Relaxed structures from a DFT study of AlN (P63mc); wurtzite structure, in shear on (11-22) along [-1-123]

They can include metastable forms, forms that only their symmetry keeps from distorting, and reference structures, such as a clean host or a free molecule. Many lattices were held, and may come from another functional.

The crystal (AlN), relaxed in r2SCAN with its shear strain held at 1.4% and its other strains free:
{"group": "Cc", "cell": {"a": 3.086, "b": 5.38, "c": 5.005, "beta": 90.43}, "sites": [["Al", "4a", 0.0004, 0.3335, 0.9985], ["N", "4a", 0.4996, 0.1661, 0.8785]]}

The crystal (AlN), relaxed in r2SCAN with its shear strain held at 3.5% and its other strains free:
{"group": "Cc", "cell": {"a": 3.06, "b": 5.385, "c": 5.047, "beta": 91.18}, "sites": [["Al", "4a", 0.0012, 0.3339, 0.9995], ["N", "4a", 0.4988, 0.1653, 0.8775]]}

The crystal (AlN), relaxed in r2SCAN with its shear strain held at 7% and its other strains free:
{"group": "Cc", "cell": {"a": 3.021, "b": 5.392, "c": 5.113, "beta": 92.65}, "sites": [["Al", "4a", 0.0029, 0.3343, 0.001], ["N", "4a", 0.4971, 0.1638, 0.876]]}

The crystal (AlN), relaxed in r2SCAN with its shear strain held at 10.5% and its other strains free:
{"group": "Cc", "cell": {"a": 2.987, "b": 5.399, "c": 5.171, "beta": 94.4}, "sites": [["Al", "4a", 0.0052, 0.3344, 0.0023], ["N", "4a", 0.4948, 0.1621, 0.8747]]}

The crystal (AlN), relaxed in r2SCAN with its shear strain held at 14% and its other strains free:
{"group": "Cc", "cell": {"a": 2.957, "b": 5.407, "c": 5.224, "beta": 96.36}, "sites": [["Al", "4a", 0.008, 0.3346, 0.0036], ["N", "4a", 0.492, 0.1604, 0.8734]]}

The crystal (AlN), relaxed in r2SCAN with its shear strain held at 17.5% and its other strains free:
{"group": "Cc", "cell": {"a": 2.931, "b": 5.415, "c": 5.27, "beta": 98.48}, "sites": [["Al", "4a", 0.0114, 0.3346, 0.0049], ["N", "4a", 0.4886, 0.1584, 0.8721]]}

The crystal (AlN), relaxed in r2SCAN with its shear strain held at 21% and its other strains free:
{"group": "Cc", "cell": {"a": 2.909, "b": 5.423, "c": 5.311, "beta": 100.71}, "sites": [["Al", "4a", 0.0153, 0.3345, 0.0064], ["N", "4a", 0.4847, 0.1562, 0.8706]]}

The crystal (AlN), relaxed in r2SCAN with its shear strain held at 28% and its other strains free:
{"group": "Cc", "cell": {"a": 2.868, "b": 5.439, "c": 5.372, "beta": 105.39}, "sites": [["Al", "4a", 0.0261, 0.3339, 0.0108], ["N", "4a", 0.4739, 0.1512, 0.8662]]}

The crystal (AlN), relaxed in r2SCAN with its shear strain held at 26.25% and its other strains free:
{"group": "Cc", "cell": {"a": 2.879, "b": 5.435, "c": 5.359, "beta": 104.22}, "sites": [["Al", "4a", 0.0229, 0.3341, 0.0094], ["N", "4a", 0.4771, 0.1525, 0.8676]]}

The crystal (AlN), relaxed in r2SCAN with its shear strain held at 24.5% and its other strains free:
{"group": "Cc", "cell": {"a": 2.888, "b": 5.431, "c": 5.345, "beta": 103.03}, "sites": [["Al", "4a", 0.0202, 0.3343, 0.0084], ["N", "4a", 0.4798, 0.1538, 0.8686]]}

The crystal (AlN), relaxed in PBEsol with its shear strain held at 1.4% and its other strains free:
{"group": "Cc", "cell": {"a": 3.096, "b": 5.397, "c": 5.014, "beta": 90.43}, "sites": [["Al", "4a", 0.0004, 0.3335, 0.9983], ["N", "4a", 0.4996, 0.166, 0.8787]]}

The crystal (AlN), relaxed in PBEsol with its shear strain held at 3.5% and its other strains free:
{"group": "Cc", "cell": {"a": 3.07, "b": 5.401, "c": 5.057, "beta": 91.17}, "sites": [["Al", "4a", 0.0013, 0.3338, 0.9994], ["N", "4a", 0.4987, 0.1651, 0.8776]]}

The crystal (AlN), relaxed in PBEsol with its shear strain held at 7% and its other strains free:
{"group": "Cc", "cell": {"a": 3.03, "b": 5.408, "c": 5.122, "beta": 92.65}, "sites": [["Al", "4a", 0.0031, 0.3342, 0.0011], ["N", "4a", 0.4969, 0.1636, 0.8759]]}

The crystal (AlN), relaxed in PBEsol with its shear strain held at 10.5% and its other strains free:
{"group": "Cc", "cell": {"a": 2.996, "b": 5.415, "c": 5.18, "beta": 94.42}, "sites": [["Al", "4a", 0.0056, 0.3345, 0.0025], ["N", "4a", 0.4944, 0.162, 0.8745]]}

The crystal (AlN), relaxed in PBEsol with its shear strain held at 14% and its other strains free:
{"group": "Cc", "cell": {"a": 2.966, "b": 5.423, "c": 5.231, "beta": 96.41}, "sites": [["Al", "4a", 0.0086, 0.3346, 0.0038], ["N", "4a", 0.4914, 0.1602, 0.8732]]}

The crystal (AlN), relaxed in PBEsol with its shear strain held at 17.5% and its other strains free:
{"group": "Cc", "cell": {"a": 2.94, "b": 5.431, "c": 5.275, "beta": 98.55}, "sites": [["Al", "4a", 0.0122, 0.3346, 0.0053], ["N", "4a", 0.4878, 0.1582, 0.8717]]}

The crystal (AlN), relaxed in PBEsol with its shear strain held at 21% and its other strains free:
{"group": "Cc", "cell": {"a": 2.917, "b": 5.439, "c": 5.314, "beta": 100.82}, "sites": [["Al", "4a", 0.0165, 0.3345, 0.007], ["N", "4a", 0.4835, 0.1559, 0.87]]}

The crystal (AlN), relaxed in PBEsol with its shear strain held at 24.5% and its other strains free:
{"group": "Cc", "cell": {"a": 2.896, "b": 5.446, "c": 5.347, "beta": 103.15}, "sites": [["Al", "4a", 0.0217, 0.3342, 0.009], ["N", "4a", 0.4783, 0.1534, 0.868]]}

The crystal (AlN), relaxed in PBEsol with its shear strain held at 28% and its other strains free:
{"group": "Cc", "cell": {"a": 2.875, "b": 5.452, "c": 5.372, "beta": 105.51}, "sites": [["Al", "4a", 0.2333, 0.4162, 0.0117], ["N", "4a", 0.1437, 0.0992, 0.8653]]}

The crystal (AlN), relaxed in PBEsol with its shear strain held at 26.25% and its other strains free:
{"group": "Cc", "cell": {"a": 2.886, "b": 5.449, "c": 5.36, "beta": 104.35}, "sites": [["Al", "4a", 0.0248, 0.334, 0.0102], ["N", "4a", 0.4752, 0.1521, 0.8668]]}

The crystal (AlN), relaxed in PBEsol with its shear strain held at 22.89% and its other strains free:
{"group": "Cc", "cell": {"a": 2.905, "b": 5.442, "c": 5.332, "beta": 102.08}, "sites": [["Al", "4a", 0.0193, 0.3343, 0.0081], ["N", "4a", 0.4807, 0.1546, 0.8689]]}

The crystal (AlN), relaxed in RPBE with its shear strain held at 1.4% and its other strains free:
{"group": "Cc", "cell": {"a": 3.127, "b": 5.452, "c": 5.075, "beta": 90.43}, "sites": [["Al", "4a", 0.0004, 0.3335, 0.9985], ["N", "4a", 0.4996, 0.166, 0.8785]]}

The crystal (AlN), relaxed in RPBE with its shear strain held at 3.5% and its other strains free:
{"group": "Cc", "cell": {"a": 3.101, "b": 5.455, "c": 5.118, "beta": 91.17}, "sites": [["Al", "4a", 0.0012, 0.3337, 0.9995], ["N", "4a", 0.4988, 0.1651, 0.8775]]}

The crystal (AlN), relaxed in RPBE with its shear strain held at 7% and its other strains free:
{"group": "Cc", "cell": {"a": 3.061, "b": 5.463, "c": 5.184, "beta": 92.65}, "sites": [["Al", "4a", 0.0029, 0.3341, 0.001], ["N", "4a", 0.4971, 0.1636, 0.876]]}

The crystal (AlN), relaxed in RPBE with its shear strain held at 10.5% and its other strains free:
{"group": "Cc", "cell": {"a": 3.026, "b": 5.47, "c": 5.244, "beta": 94.39}, "sites": [["Al", "4a", 0.0052, 0.3343, 0.0022], ["N", "4a", 0.4948, 0.1621, 0.8748]]}

The crystal (AlN), relaxed in RPBE with its shear strain held at 14% and its other strains free:
{"group": "Cc", "cell": {"a": 2.996, "b": 5.478, "c": 5.297, "beta": 96.35}, "sites": [["Al", "4a", 0.0079, 0.3345, 0.0035], ["N", "4a", 0.4921, 0.1603, 0.8735]]}

The crystal (AlN), relaxed in RPBE with its shear strain held at 17.5% and its other strains free:
{"group": "Cc", "cell": {"a": 2.97, "b": 5.487, "c": 5.344, "beta": 98.47}, "sites": [["Al", "4a", 0.0112, 0.3345, 0.0047], ["N", "4a", 0.4888, 0.1583, 0.8723]]}

The crystal (AlN), relaxed in RPBE with its shear strain held at 21% and its other strains free:
{"group": "Cc", "cell": {"a": 2.948, "b": 5.495, "c": 5.385, "beta": 100.7}, "sites": [["Al", "4a", 0.0151, 0.3345, 0.0062], ["N", "4a", 0.4849, 0.1561, 0.8708]]}

The crystal (AlN), relaxed in RPBE with its shear strain held at 28% and its other strains free:
{"group": "Cc", "cell": {"a": 2.907, "b": 5.511, "c": 5.449, "beta": 105.37}, "sites": [["Al", "4a", 0.0257, 0.3341, 0.0105], ["N", "4a", 0.4743, 0.1512, 0.8665]]}

The crystal (AlN), relaxed in RPBE with its shear strain held at 26.25% and its other strains free:
{"group": "Cc", "cell": {"a": 2.917, "b": 5.508, "c": 5.436, "beta": 104.2}, "sites": [["Al", "4a", 0.0225, 0.3342, 0.0092], ["N", "4a", 0.4775, 0.1524, 0.8678]]}

The crystal (AlN), relaxed in RPBE with its shear strain held at 24.5% and its other strains free:
{"group": "Cc", "cell": {"a": 2.927, "b": 5.503, "c": 5.42, "beta": 103.02}, "sites": [["Al", "4a", 0.0199, 0.3343, 0.0081], ["N", "4a", 0.4801, 0.1537, 0.8689]]}
